Relaxed structures from a DFT study of the Cu vacancy at the 1/2⟨110⟩ 60° dislocation in Cu (Fm-3m)

They can include metastable forms and reference structures, such as a clean host or a free molecule. Learned potentials proposed many of the starting structures, and made any amorphous part.

The defect in the dipole's cell (Cu629), relaxed in PBEsol with the first 420 atoms held:
629
Lattice="38.3183 0 -0.6299 1.134 24.7042 0.6525 0 0 7.559" pbc="T T T"
Cu 37.302 9.267 -0.253
Cu 19.851 2.97 -0.183
Cu 34.447 11.239 -0.177
Cu 31.819 0.883 -0.057
Cu 24.316 2.868 -0.147
Cu 28.772 2.868 -0.083
Cu 25.798 4.902 -0.086
Cu 21.376 4.965 -0.121
Cu 16.905 5.121 -0.135
Cu 22.924 6.986 -0.073
Cu 27.272 6.958 -0.053
Cu 31.613 7.018 -0.056
Cu 18.603 7.118 -0.092
Cu 35.933 7.139 -0.117
Cu 33.022 9.123 -0.106
Cu 36.321 1.027 0.007
Cu 33.232 2.956 -0.027
Cu 37.722 3.107 0.033
Cu 30.205 4.933 -0.049
Cu 34.618 5.036 -0.019
Cu 1.882 7.311 0.271
Cu 34.638 21.572 0.59
Cu 36.044 23.65 0.636
Cu 2.519 1.179 0.718
Cu 0.779 5.183 0.729
Cu 37.773 19.651 0.664
Cu 39.147 21.733 0.676
Cu 3.948 3.23 0.837
Cu 36.519 17.538 0.844
Cu 7.054 1.239 0.867
Cu 38.01 13.446 0.908
Cu 16.083 1.089 0.986
Cu 11.574 1.232 0.953
Cu 8.514 3.272 1.002
Cu 5.376 5.264 1.049
Cu 36.582 11.314 0.997
Cu 35.155 15.408 1.004
Cu 22.087 2.905 1.091
Cu 26.544 2.857 1.143
Cu 17.604 3.058 1.067
Cu 13.071 3.241 1.051
Cu 19.151 5.034 1.129
Cu 14.624 5.216 1.125
Cu 9.965 5.306 1.124
Cu 38.073 7.225 1.056
Cu 35.164 9.186 1.094
Cu 33.741 13.292 1.095
Cu 29.57 0.842 1.157
Cu 34.068 0.947 1.237
Cu 31.001 2.902 1.207
Cu 23.59 4.921 1.154
Cu 28.002 4.907 1.194
Cu 32.408 4.977 1.225
Cu 20.756 7.04 1.176
Cu 25.098 6.959 1.198
Cu 29.444 6.98 1.209
Cu 33.777 7.071 1.185
Cu 16.478 7.215 1.163
Cu 8.213 7.37 1.197
Cu 12.332 7.409 1.169
Cu 30.876 9.075 1.191
Cu 13.807 9.441 1.219
Cu 9.595 9.493 1.25
Cu 32.311 11.181 1.15
Cu 35.471 3.026 1.258
Cu 36.843 5.107 1.274
Cu 5.38 9.435 1.33
Cu 6.79 11.538 1.327
Cu 15.279 11.455 1.26
Cu 11.032 11.574 1.276
Cu 8.23 13.638 1.325
Cu 12.496 13.624 1.302
Cu 9.696 15.72 1.333
Cu 6.839 17.767 1.347
Cu 3.883 19.775 1.335
Cu 2.234 23.81 1.326
Cu 4.005 7.338 1.35
Cu 2.533 11.462 1.442
Cu 3.964 13.57 1.393
Cu 1.111 15.571 1.445
Cu 5.401 15.675 1.358
Cu 2.503 17.683 1.365
Cu 11.186 17.778 1.36
Cu 8.288 19.837 1.367
Cu 12.703 19.811 1.406
Cu 5.296 21.849 1.355
Cu 9.753 21.882 1.421
Cu 6.732 23.905 1.412
Cu 1.119 9.351 1.524
Cu 14.21 21.822 1.469
Cu 15.713 23.815 1.548
Cu 11.227 23.913 1.505
Cu 0.26 1.11 1.93
Cu 35.528 19.575 1.856
Cu 36.899 21.653 1.904
Cu 33.785 23.576 1.852
Cu 38.3 23.733 1.927
Cu 1.669 3.186 1.986
Cu 38.663 17.619 2.031
Cu 4.785 1.219 2.052
Cu 9.318 1.248 2.18
Cu 13.827 1.177 2.232
Cu 6.231 3.251 2.2
Cu 3.078 5.236 2.17
Cu 38.716 11.397 2.162
Cu 37.29 15.494 2.156
Cu 34.39 17.446 2.242
Cu 19.851 2.97 2.336
Cu 15.343 3.156 2.32
Cu 10.794 3.279 2.294
Cu 37.302 9.267 2.267
Cu 34.447 11.239 2.343
Cu 35.876 13.363 2.262
Cu 24.316 2.868 2.373
Cu 28.772 2.868 2.437
Cu 25.798 4.902 2.434
Cu 21.376 4.965 2.399
Cu 16.905 5.121 2.384
Cu 7.662 5.286 2.365
Cu 12.299 5.29 2.387
Cu 22.924 6.986 2.447
Cu 18.603 7.118 2.427
Cu 35.933 7.139 2.403
Cu 14.389 7.326 2.424
Cu 10.282 7.41 2.438
Cu 33.022 9.123 2.414
Cu 31.819 0.883 2.463
Cu 36.321 1.027 2.526
Cu 33.232 2.956 2.492
Cu 30.205 4.933 2.47
Cu 34.618 5.036 2.501
Cu 27.272 6.958 2.466
Cu 31.613 7.018 2.463
Cu 6.117 7.343 2.503
Cu 15.915 9.339 2.473
Cu 7.49 9.461 2.54
Cu 11.7 9.499 2.49
Cu 13.156 11.537 2.525
Cu 37.722 3.107 2.552
Cu 4.665 11.505 2.634
Cu 8.911 11.566 2.556
Cu 6.098 13.609 2.611
Cu 10.362 13.648 2.569
Cu 7.548 15.706 2.6
Cu 11.843 15.705 2.593
Cu 4.669 17.732 2.61
Cu 13.359 17.744 2.632
Cu 9.011 17.784 2.611
Cu 1.675 19.72 2.579
Cu 6.086 19.815 2.609
Cu 10.493 19.836 2.647
Cu 3.066 21.799 2.589
Cu 7.524 21.876 2.647
Cu 4.482 23.87 2.623
Cu 3.256 9.406 2.669
Cu 1.828 13.517 2.715
Cu 3.254 15.63 2.651
Cu 11.98 21.866 2.709
Cu 8.982 23.918 2.724
Cu 1.882 7.311 2.79
Cu 13.468 23.881 2.791
Cu 34.638 21.572 3.11
Cu 2.519 1.179 3.238
Cu 0.779 5.183 3.249
Cu 37.773 19.651 3.183
Cu 39.147 21.733 3.195
Cu 36.044 23.65 3.156
Cu 7.054 1.239 3.387
Cu 3.948 3.23 3.357
Cu 38.01 13.446 3.427
Cu 36.519 17.538 3.364
Cu 16.083 1.089 3.505
Cu 11.574 1.232 3.472
Cu 8.514 3.272 3.521
Cu 36.582 11.314 3.517
Cu 35.155 15.408 3.524
Cu 22.087 2.905 3.61
Cu 17.604 3.058 3.587
Cu 13.071 3.241 3.571
Cu 19.151 5.034 3.649
Cu 14.624 5.216 3.644
Cu 5.376 5.264 3.569
Cu 9.965 5.306 3.644
Cu 38.073 7.225 3.576
Cu 35.164 9.186 3.614
Cu 33.741 13.292 3.615
Cu 29.57 0.842 3.676
Cu 26.544 2.857 3.662
Cu 31.001 2.902 3.727
Cu 23.59 4.921 3.674
Cu 28.002 4.907 3.713
Cu 32.408 4.977 3.744
Cu 20.756 7.04 3.696
Cu 25.098 6.959 3.718
Cu 29.444 6.98 3.729
Cu 33.777 7.071 3.705
Cu 16.478 7.215 3.683
Cu 8.213 7.37 3.717
Cu 12.332 7.409 3.689
Cu 30.876 9.075 3.711
Cu 13.807 9.441 3.739
Cu 32.311 11.181 3.669
Cu 34.068 0.947 3.757
Cu 35.471 3.026 3.777
Cu 36.843 5.107 3.793
Cu 5.38 9.435 3.849
Cu 9.595 9.493 3.769
Cu 6.79 11.538 3.847
Cu 15.279 11.455 3.779
Cu 11.032 11.574 3.796
Cu 8.23 13.638 3.844
Cu 12.496 13.624 3.822
Cu 2.234 23.81 3.846
Cu 4.005 7.338 3.87
Cu 3.964 13.57 3.913
Cu 5.401 15.675 3.878
Cu 9.696 15.72 3.853
Cu 2.503 17.683 3.885
Cu 6.839 17.767 3.866
Cu 11.186 17.778 3.88
Cu 3.883 19.775 3.854
Cu 8.288 19.837 3.887
Cu 12.703 19.811 3.925
Cu 5.296 21.849 3.875
Cu 9.753 21.882 3.941
Cu 6.732 23.905 3.932
Cu 1.119 9.351 4.043
Cu 2.533 11.462 3.961
Cu 1.111 15.571 3.965
Cu 14.21 21.822 3.989
Cu 11.227 23.913 4.024
Cu 15.713 23.815 4.068
Cu 0.26 1.11 4.449
Cu 35.528 19.575 4.376
Cu 36.899 21.653 4.424
Cu 33.785 23.576 4.372
Cu 38.3 23.733 4.447
Cu 1.669 3.186 4.505
Cu 38.663 17.619 4.55
Cu 4.785 1.219 4.571
Cu 9.318 1.248 4.7
Cu 6.231 3.251 4.719
Cu 3.078 5.236 4.69
Cu 38.716 11.397 4.681
Cu 37.29 15.494 4.676
Cu 13.827 1.177 4.751
Cu 15.343 3.156 4.84
Cu 10.794 3.279 4.814
Cu 37.302 9.267 4.786
Cu 35.876 13.363 4.781
Cu 34.39 17.446 4.762
Cu 24.316 2.868 4.892
Cu 19.851 2.97 4.856
Cu 21.376 4.965 4.919
Cu 16.905 5.121 4.904
Cu 7.662 5.286 4.885
Cu 12.299 5.29 4.907
Cu 18.603 7.118 4.947
Cu 35.933 7.139 4.922
Cu 14.389 7.326 4.943
Cu 33.022 9.123 4.934
Cu 34.447 11.239 4.862
Cu 31.819 0.883 4.982
Cu 36.321 1.027 5.046
Cu 28.772 2.868 4.956
Cu 33.232 2.956 5.012
Cu 25.798 4.902 4.953
Cu 30.205 4.933 4.99
Cu 34.618 5.036 5.02
Cu 22.924 6.986 4.966
Cu 27.272 6.958 4.986
Cu 31.613 7.018 4.983
Cu 6.117 7.343 5.022
Cu 10.282 7.41 4.958
Cu 15.915 9.339 4.992
Cu 11.7 9.499 5.01
Cu 13.156 11.537 5.045
Cu 37.722 3.107 5.072
Cu 7.49 9.461 5.06
Cu 8.911 11.566 5.076
Cu 6.098 13.609 5.131
Cu 10.362 13.648 5.089
Cu 7.548 15.706 5.12
Cu 11.843 15.705 5.113
Cu 4.669 17.732 5.129
Cu 9.011 17.784 5.13
Cu 1.675 19.72 5.099
Cu 6.086 19.815 5.129
Cu 3.066 21.799 5.109
Cu 4.482 23.87 5.142
Cu 3.256 9.406 5.188
Cu 4.665 11.505 5.153
Cu 1.828 13.517 5.234
Cu 3.254 15.63 5.17
Cu 13.359 17.744 5.151
Cu 10.493 19.836 5.167
Cu 7.524 21.876 5.167
Cu 11.98 21.866 5.229
Cu 8.982 23.918 5.244
Cu 1.882 7.311 5.31
Cu 13.468 23.881 5.311
Cu 34.638 21.571 5.63
Cu 37.773 19.651 5.703
Cu 39.147 21.733 5.715
Cu 36.044 23.65 5.675
Cu 2.519 1.179 5.758
Cu 0.779 5.183 5.768
Cu 7.054 1.239 5.907
Cu 3.948 3.23 5.877
Cu 38.01 13.446 5.947
Cu 36.519 17.538 5.883
Cu 16.083 1.089 6.025
Cu 11.574 1.232 5.992
Cu 8.514 3.272 6.041
Cu 36.582 11.314 6.036
Cu 35.155 15.408 6.043
Cu 22.087 2.905 6.13
Cu 17.604 3.058 6.107
Cu 13.071 3.241 6.09
Cu 5.376 5.264 6.088
Cu 38.073 7.225 6.096
Cu 35.164 9.186 6.133
Cu 33.741 13.292 6.134
Cu 29.57 0.842 6.196
Cu 26.544 2.857 6.182
Cu 31.001 2.902 6.247
Cu 23.59 4.921 6.194
Cu 28.002 4.907 6.233
Cu 19.151 5.034 6.168
Cu 14.624 5.216 6.164
Cu 9.965 5.306 6.164
Cu 20.756 7.04 6.215
Cu 25.098 6.959 6.237
Cu 29.444 6.98 6.249
Cu 33.777 7.071 6.224
Cu 16.478 7.215 6.202
Cu 8.213 7.37 6.236
Cu 12.332 7.409 6.209
Cu 30.876 9.075 6.231
Cu 32.311 11.181 6.189
Cu 34.068 0.947 6.277
Cu 35.471 3.026 6.297
Cu 32.408 4.977 6.264
Cu 36.843 5.107 6.313
Cu 13.807 9.441 6.258
Cu 9.595 9.493 6.289
Cu 15.279 11.455 6.299
Cu 11.032 11.574 6.316
Cu 12.496 13.624 6.342
Cu 4.005 7.338 6.389
Cu 5.38 9.435 6.369
Cu 6.79 11.538 6.367
Cu 3.964 13.57 6.433
Cu 8.23 13.638 6.364
Cu 5.401 15.675 6.397
Cu 9.696 15.72 6.373
Cu 2.503 17.683 6.404
Cu 6.839 17.767 6.386
Cu 11.186 17.778 6.4
Cu 3.883 19.775 6.374
Cu 8.288 19.837 6.406
Cu 12.703 19.811 6.445
Cu 5.296 21.849 6.395
Cu 2.234 23.81 6.365
Cu 2.533 11.462 6.481
Cu 1.111 15.571 6.484
Cu 14.21 21.822 6.509
Cu 9.753 21.882 6.461
Cu 6.732 23.905 6.452
Cu 11.227 23.913 6.544
Cu 1.119 9.351 6.563
Cu 15.713 23.815 6.588
Cu 35.528 19.575 6.895
Cu 36.899 21.653 6.944
Cu 33.785 23.576 6.892
Cu 0.26 1.11 6.969
Cu 1.669 3.186 7.025
Cu 38.3 23.733 6.966
Cu 4.785 1.219 7.091
Cu 38.663 17.619 7.07
Cu 9.318 1.248 7.22
Cu 6.231 3.251 7.239
Cu 3.078 5.236 7.209
Cu 38.716 11.397 7.201
Cu 37.29 15.494 7.196
Cu 13.827 1.177 7.271
Cu 10.794 3.279 7.334
Cu 35.876 13.363 7.301
Cu 34.39 17.446 7.281
Cu 15.343 3.156 7.359
Cu 7.662 5.286 7.405
Cu 12.299 5.29 7.426
Cu 6.117 7.343 7.542
Cu 14.389 7.326 7.463
Cu 10.282 7.41 7.478
Cu 15.915 9.339 7.512
Cu 11.7 9.499 7.53
Cu 7.49 9.461 7.58
Cu 13.156 11.537 7.565
Cu 8.911 11.566 7.595
Cu 10.362 13.648 7.61
Cu 7.548 15.706 7.64
Cu 11.843 15.705 7.633
Cu 4.669 17.732 7.649
Cu 1.675 19.72 7.619
Cu 6.086 19.815 7.648
Cu 3.066 21.799 7.628
Cu 3.256 9.406 7.708
Cu 4.665 11.505 7.673
Cu 6.098 13.609 7.651
Cu 3.254 15.63 7.69
Cu 13.359 17.744 7.671
Cu 9.011 17.784 7.651
Cu 10.493 19.836 7.686
Cu 7.524 21.876 7.688
Cu 11.98 21.866 7.75
Cu 4.482 23.87 7.662
Cu 1.828 13.517 7.754
Cu 8.982 23.918 7.763
Cu 13.468 23.881 7.83
Cu 18.34 0.99 -0.261
Cu 22.832 0.844 -0.23
Cu 27.317 0.821 -0.156
Cu 30.175 11.142 -0.064
Cu 31.607 13.246 -0.091
Cu 24.434 9.031 -0.038
Cu 28.729 9.042 -0.048
Cu 20.152 9.14 -0.045
Cu 25.911 11.1 -0.018
Cu 21.647 11.167 -0.005
Cu 23.117 13.203 0.025
Cu 27.359 13.188 -0.009
Cu 24.549 15.285 0.035
Cu 28.769 15.291 0.004
Cu 30.13 17.402 0.035
Cu 25.883 17.362 0.079
Cu 24.014 19.372 0.161
Cu 28.65 19.464 0.208
Cu 20.96 21.56 0.244
Cu 25.5 21.441 0.27
Cu 22.479 23.534 0.333
Cu 33.238 19.513 0.441
Cu 30.078 21.495 0.382
Cu 26.979 23.486 0.388
Cu 31.521 23.529 0.526
Cu 20.592 0.9 1.014
Cu 25.072 0.821 1.06
Cu 26.582 9.024 1.221
Cu 22.289 9.069 1.219
Cu 18.027 9.232 1.212
Cu 23.777 11.112 1.249
Cu 28.043 11.113 1.226
Cu 29.478 13.215 1.22
Cu 30.882 15.315 1.213
Cu 32.254 17.404 1.168
Cu 19.518 11.249 1.256
Cu 25.236 13.175 1.268
Cu 20.992 13.266 1.295
Cu 16.756 13.474 1.3
Cu 22.465 15.282 1.329
Cu 26.652 15.274 1.285
Cu 18.259 15.492 1.341
Cu 13.994 15.661 1.338
Cu 28.014 17.386 1.341
Cu 23.935 17.302 1.401
Cu 19.842 17.505 1.377
Cu 15.539 17.684 1.382
Cu 26.337 19.429 1.438
Cu 21.693 19.488 1.424
Cu 17.145 19.685 1.43
Cu 30.931 19.481 1.541
Cu 23.239 21.464 1.516
Cu 18.698 21.659 1.494
Cu 27.788 21.468 1.569
Cu 24.728 23.492 1.61
Cu 20.222 23.625 1.578
Cu 29.249 23.503 1.708
Cu 32.36 21.515 1.752
Cu 22.832 0.841 2.291
Cu 18.34 0.992 2.259
Cu 27.319 0.822 2.364
Cu 31.607 13.246 2.428
Cu 33.016 15.346 2.382
Cu 24.434 9.031 2.482
Cu 28.729 9.041 2.472
Cu 20.151 9.137 2.474
Cu 25.91 11.096 2.5
Cu 30.175 11.142 2.455
Cu 21.644 11.16 2.515
Cu 17.398 11.353 2.517
Cu 23.112 13.185 2.547
Cu 27.353 13.194 2.51
Cu 28.758 15.297 2.525
Cu 18.873 13.367 2.558
Cu 14.63 13.563 2.561
Cu 24.566 15.222 2.576
Cu 20.361 15.378 2.601
Cu 16.135 15.587 2.602
Cu 25.971 17.337 2.639
Cu 30.123 17.402 2.557
Cu 17.707 17.602 2.648
Cu 21.892 17.385 2.651
Cu 24.016 19.419 2.704
Cu 28.632 19.454 2.728
Cu 19.402 19.591 2.691
Cu 14.917 19.759 2.68
Cu 16.448 21.75 2.742
Cu 25.511 21.45 2.79
Cu 20.968 21.549 2.761
Cu 17.964 23.726 2.822
Cu 30.071 21.489 2.902
Cu 22.48 23.53 2.856
Cu 26.984 23.489 2.907
Cu 33.239 19.513 2.961
Cu 31.519 23.526 3.045
Cu 20.592 0.901 3.533
Cu 25.071 0.819 3.579
Cu 26.582 9.024 3.741
Cu 22.288 9.068 3.739
Cu 18.027 9.231 3.732
Cu 28.042 11.114 3.743
Cu 29.477 13.215 3.736
Cu 30.882 15.314 3.729
Cu 32.253 17.403 3.686
Cu 23.777 11.106 3.772
Cu 19.518 11.249 3.775
Cu 25.238 13.162 3.793
Cu 20.992 13.265 3.814
Cu 16.756 13.474 3.82
Cu 26.656 15.265 3.828
Cu 22.464 15.278 3.856
Cu 18.258 15.493 3.867
Cu 13.994 15.661 3.858
Cu 23.935 17.289 3.892
Cu 28.015 17.383 3.893
Cu 19.839 17.506 3.925
Cu 15.539 17.684 3.901
Cu 17.146 19.685 3.947
Cu 26.331 19.423 3.972
Cu 21.686 19.487 3.96
Cu 23.241 21.448 4.045
Cu 18.698 21.66 4.008
Cu 30.931 19.48 4.058
Cu 27.783 21.465 4.091
Cu 24.726 23.486 4.132
Cu 20.222 23.627 4.094
Cu 29.247 23.502 4.227
Cu 32.36 21.515 4.271
Cu 22.832 0.842 4.81
Cu 18.34 0.991 4.778
Cu 27.316 0.82 4.883
Cu 31.606 13.246 4.947
Cu 33.015 15.346 4.901
Cu 24.434 9.03 5.003
Cu 28.729 9.042 4.991
Cu 20.152 9.139 4.994
Cu 25.911 11.097 5.023
Cu 30.175 11.142 4.974
Cu 21.645 11.165 5.034
Cu 17.399 11.356 5.037
Cu 27.358 13.186 5.032
Cu 28.769 15.289 5.047
Cu 23.116 13.194 5.067
Cu 18.879 13.375 5.079
Cu 14.631 13.563 5.081
Cu 24.556 15.247 5.106
Cu 20.377 15.395 5.124
Cu 16.133 15.587 5.123
Cu 30.131 17.4 5.08
Cu 21.988 17.402 5.21
Cu 25.88 17.352 5.206
Cu 17.702 17.605 5.17
Cu 28.649 19.461 5.248
Cu 19.388 19.602 5.211
Cu 14.918 19.759 5.199
Cu 24.002 19.327 5.257
Cu 25.49 21.431 5.312
Cu 20.959 21.561 5.278
Cu 16.448 21.751 5.262
Cu 17.964 23.726 5.341
Cu 30.077 21.494 5.421
Cu 22.48 23.531 5.373
Cu 26.975 23.483 5.426
Cu 33.238 19.513 5.479
Cu 31.521 23.528 5.565
Cu 25.07 0.818 6.099
Cu 20.592 0.902 6.052
Cu 32.257 17.403 6.207
Cu 26.582 9.024 6.261
Cu 22.289 9.071 6.259
Cu 18.028 9.233 6.251
Cu 23.778 11.114 6.291
Cu 28.043 11.112 6.264
Cu 19.519 11.252 6.295
Cu 25.238 13.179 6.314
Cu 29.48 13.213 6.258
Cu 20.995 13.27 6.334
Cu 16.758 13.476 6.34
Cu 26.657 15.269 6.338
Cu 30.886 15.313 6.251
Cu 22.477 15.294 6.369
Cu 18.263 15.497 6.384
Cu 13.992 15.66 6.377
Cu 28.008 17.386 6.397
Cu 19.853 17.515 6.431
Cu 15.536 17.684 6.421
Cu 26.357 19.446 6.483
Cu 21.663 19.508 6.474
Cu 17.143 19.687 6.468
Cu 18.697 21.662 6.531
Cu 30.936 19.481 6.579
Cu 23.235 21.448 6.556
Cu 27.794 21.476 6.61
Cu 20.222 23.628 6.615
Cu 24.723 23.485 6.651
Cu 29.25 23.506 6.747
Cu 32.362 21.516 6.791
Cu 33.015 15.346 7.422
Cu 17.399 11.356 7.556
Cu 18.878 13.374 7.598
Cu 14.631 13.563 7.6
Cu 20.377 15.393 7.637
Cu 16.133 15.587 7.64
Cu 21.991 17.397 7.645
Cu 17.703 17.605 7.686
Cu 19.389 19.602 7.733
Cu 14.918 19.759 7.72
Cu 16.448 21.75 7.782
Cu 17.965 23.726 7.862
